Relaxed crystal structures

RbNaZnS2 (C2/c), relaxed in HSEsol:
{"group": "C2/c", "cell": {"a": 8.072, "b": 11.615, "c": 6.386, "beta": 123.79}, "sites": [["Rb", "4e", 0, 0.1192, 0.25], ["Na", "4e", 0, 0.7612, 0.25], ["Zn", "4e", 0, 0.4957, 0.25], ["S", "8f", 0.1837, 0.3938, 0.1295]]}

NaCuZnS2 (P3m1), relaxed in HSEsol:
{"group": "P3m1", "cell": {"a": 3.857, "c": 6.916}, "sites": [["Na", "1a", 0, 0, 0], ["S", "1b", "1/3", "2/3", 0.2608], ["Zn", "1b", "1/3", "2/3", 0.5977], ["S", "1c", "2/3", "1/3", 0.7232], ["Cu", "1c", "2/3", "1/3", 0.309]]}

NaCuZnS2 (P21/m), relaxed in HSEsol:
{"group": "P2_1/m", "cell": {"a": 6.723, "b": 3.851, "c": 6.826, "beta": 88.39}, "sites": [["Na", "2e", 0.2325, 0.25, -0.0049], ["S", "2e", 0.5844, 0.25, 0.2789], ["S", "2e", 0.9193, 0.25, 0.7401], ["Zn", "2e", 0.6025, 0.25, 0.6349], ["Cu", "2e", 0.9315, 0.25, 0.3836]]}

Cu2ZnGeS4 (I-4), relaxed in HSEsol:
{"group": "I-4", "cell": {"a": 5.284, "c": 10.456}, "sites": [["Cu", "2a", 0, 0, 0], ["Cu", "2c", 0, 0.5, 0.25], ["Zn", "2d", 0, 0.5, 0.75], ["Ge", "2b", 0, 0, 0.5], ["S", "8g", 0.253, 0.2592, 0.1223]]}

Cu2ZnSiS4 (I-42m), relaxed in HSEsol:
{"group": "I-42m", "cell": {"a": 5.199, "c": 10.465}, "sites": [["Zn", "2a", 0, 0, 0], ["Si", "2b", 0, 0, 0.5], ["Cu", "4d", 0, 0.5, 0.25], ["S", "8i", 0.2671, 0.2671, 0.122]]}

CuZnBS3 (C2221), relaxed in HSEsol:
{"group": "C222_1", "cell": {"a": 14.43, "b": 5.239, "c": 4.925}, "sites": [["Zn", "4a", 0.7556, 0, 0], ["B", "4a", 0.0746, 0, 0], ["Cu", "4a", 0.4214, 0, 0], ["S", "4b", 0, 0.7986, 0.25], ["S", "8c", 0.8475, 0.2264, 0.2931]]}

Cu2ZnB2S5 (C2), relaxed in HSEsol:
{"group": "I2", "cell": {"a": 7.495, "b": 4.973, "c": 7.968, "beta": 85.64}, "sites": [["Zn", "2a", 0, 0, 0], ["B", "4c", 0.3956, 0.0269, 0.1951], ["Cu", "4c", 0.8083, 0.0145, 0.4105], ["S", "4c", 0.2059, 0.2684, 0.135], ["S", "2b", 0, 0.3266, 0.5], ["S", "4c", 0.5836, 0.2164, 0.2827]]}

Cu2ZnB2S5 (P1), relaxed in HSEsol:
{"group": "P1", "cell": {"a": 6.206, "b": 5.805, "c": 4.972, "alpha": 64.79, "beta": 66.4, "gamma": 83.35}, "sites": [["Zn", "1a", 0, 0, 0], ["B", "1a", 0.2065, 0.402, 0.2165], ["B", "1a", 0.3858, 0.7926, 0.4238], ["Cu", "1a", 0.5799, 0.2028, 0.6094], ["Cu", "1a", 0.7927, 0.5975, 0.8127], ["S", "1a", 0.2991, 0.1002, 0.1167], ["S", "1a", 0.4575, 0.5288, 0.2621], ["S", "1a", 0.6558, 0.8883, 0.443], ["S", "1a", 0.9268, 0.3114, 0.5867], ["S", "1a", 0.1329, 0.6633, 0.8536]]}

ZnPtS2 (P42/mmc), relaxed in HSEsol:
{"group": "P4_2/mmc", "cell": {"a": 3.632, "c": 11.397}, "sites": [["Pt", "2a", 0, 0, 0], ["Zn", "2f", 0.5, 0.5, 0.25], ["S", "4i", 0, 0.5, 0.1278]]}

CuZnBS3 (Cc), relaxed in HSEsol:
{"group": "Cc", "cell": {"a": 10.556, "b": 6.168, "c": 5.743, "beta": 90.01}, "sites": [["Cu", "4a", 0.174, 0.3396, 0], ["Zn", "4a", 0.8547, 0.3374, -0.0015], ["B", "4a", 0.0189, 0.1499, 0.4819], ["S", "4a", 0.1628, 0.3069, 0.3905], ["S", "4a", 0.8678, 0.2995, 0.397], ["S", "4a", 0.0193, 0.1327, 0.834]]}

CuZnBS3 (Cc), relaxed in HSEsol:
{"group": "Cc", "cell": {"a": 6.065, "b": 10.797, "c": 5.956, "beta": 107.21}, "sites": [["B", "4a", 0, 0.0742, 0], ["Zn", "4a", -0.013, 0.4034, -0.0131], ["Cu", "4a", -0.0121, 0.7558, -0.0132], ["S", "4a", 0.3276, 0.0822, 0.0845], ["S", "4a", 0.3918, 0.4328, 0.1461], ["S", "4a", 0.3738, 0.7176, 0.0933]]}

CuZn2BS4 (I-42m), relaxed in HSEsol:
{"group": "I-42m", "cell": {"a": 5.154, "c": 9.915}, "sites": [["Cu", "2a", 0, 0, 0], ["B", "2b", 0, 0, 0.5], ["Zn", "4d", 0, 0.5, 0.25], ["S", "8i", 0.2816, 0.2816, 0.1103]]}

CuZn3BS5 (P1), relaxed in HSEsol:
{"group": "P1", "cell": {"a": 6.267, "b": 6.301, "c": 5.179, "alpha": 65.73, "beta": 65.54, "gamma": 79.77}, "sites": [["B", "1a", 0, 0, 0], ["Cu", "1a", 0.181, 0.3917, 0.2193], ["Zn", "1a", 0.3894, 0.813, 0.3931], ["Zn", "1a", 0.6022, 0.1933, 0.6009], ["Zn", "1a", 0.8128, 0.599, 0.8116], ["S", "1a", 0.256, 0.1003, 0.0379], ["S", "1a", 0.4921, 0.4997, 0.2546], ["S", "1a", 0.738, 0.9023, 0.3972], ["S", "1a", 0.9044, 0.2602, 0.707], ["S", "1a", 0.0978, 0.7364, 0.8778]]}

ZnBe2Pt2S5 (I-4m2), relaxed in HSEsol:
{"group": "I-4m2", "cell": {"a": 3.512, "c": 27.073}, "sites": [["Zn", "2a", 0, 0, 0], ["Be", "4e", 0, 0, 0.597], ["Pt", "4e", 0, 0, 0.1953], ["S", "4f", 0, 0.5, 0.0542], ["S", "4f", 0, 0.5, 0.6393], ["S", "2d", 0, 0.5, 0.75]]}

ZnBe2Pd2S5 (I-4m2), relaxed in r2SCAN:
{"group": "I-4m2", "cell": {"a": 3.538, "c": 27.434}, "sites": [["Zn", "2a", 0, 0, 0], ["Be", "4e", 0, 0, 0.5964], ["Pd", "4e", 0, 0, 0.1951], ["S", "4f", 0, 0.5, 0.0535], ["S", "4f", 0, 0.5, 0.6382], ["S", "2d", 0, 0.5, 0.75]]}

ZnBe2Pt2S5 (Imm2), relaxed in HSEsol:
{"group": "Imm2", "cell": {"a": 3.517, "b": 3.51, "c": 27.111}, "sites": [["Zn", "2a", 0, 0, 0], ["Be", "2a", 0, 0, 0.5969], ["Be", "2a", 0, 0, 0.1839], ["Pt", "2a", 0, 0, 0.7819], ["Pt", "2a", 0, 0, 0.3911], ["S", "2b", 0, 0.5, 0.0541], ["S", "2b", 0, 0.5, 0.6406], ["S", "2b", 0, 0.5, 0.2261], ["S", "2b", 0, 0.5, 0.3365], ["S", "2b", 0, 0.5, 0.4468]]}
